Relaxed structures from a DFT study of gaseous SnH3Me; name: trihydrido(methyl)tin

They can include metastable forms and fragments. An ion may have rearranged or come apart. Learned potentials proposed many of the starting structures.

The neutral form of SnH3Me (1 C, 6 H and 1 Sn atoms, singlet), relaxed in ωB97X-D3(BJ):
8
pbc="F F F"
Sn 0.16 -0.964 -0.141
H -1.305 -1.757 -0.5
H 0.83 -1.655 1.266
H 1.243 -1.196 -1.436
C -0.186 1.118 0.163
H -0.88 1.267 0.991
H 0.751 1.626 0.394
H -0.613 1.561 -0.737

The cation of SnH3Me (1 C, 6 H and 1 Sn atoms, charge +1, doublet), relaxed in ωB97X-D3(BJ):
8
pbc="F F F"
Sn 0.276 -1.162 -0.359
H -1.291 -1.573 -0.806
H 0.856 -1.664 1.136
H 1.373 -0.711 -1.55
C -0.281 1.183 0.366
H -0.995 0.92 1.142
H 0.723 1.474 0.662
H -0.661 1.533 -0.591

The anion of SnH3Me (1 C, 6 H and 1 Sn atoms, charge -1, doublet), relaxed in ωB97X-D3(BJ):
8
pbc="F F F"
Sn -0.783 0.263 0.849
H 0.433 0.309 2.123
H -1.292 -1.546 1.108
H -0.758 2.122 0.468
C 0.446 -0.224 -0.907
H 1.189 0.559 -1.082
H -0.19 -0.302 -1.795
H 0.955 -1.181 -0.763
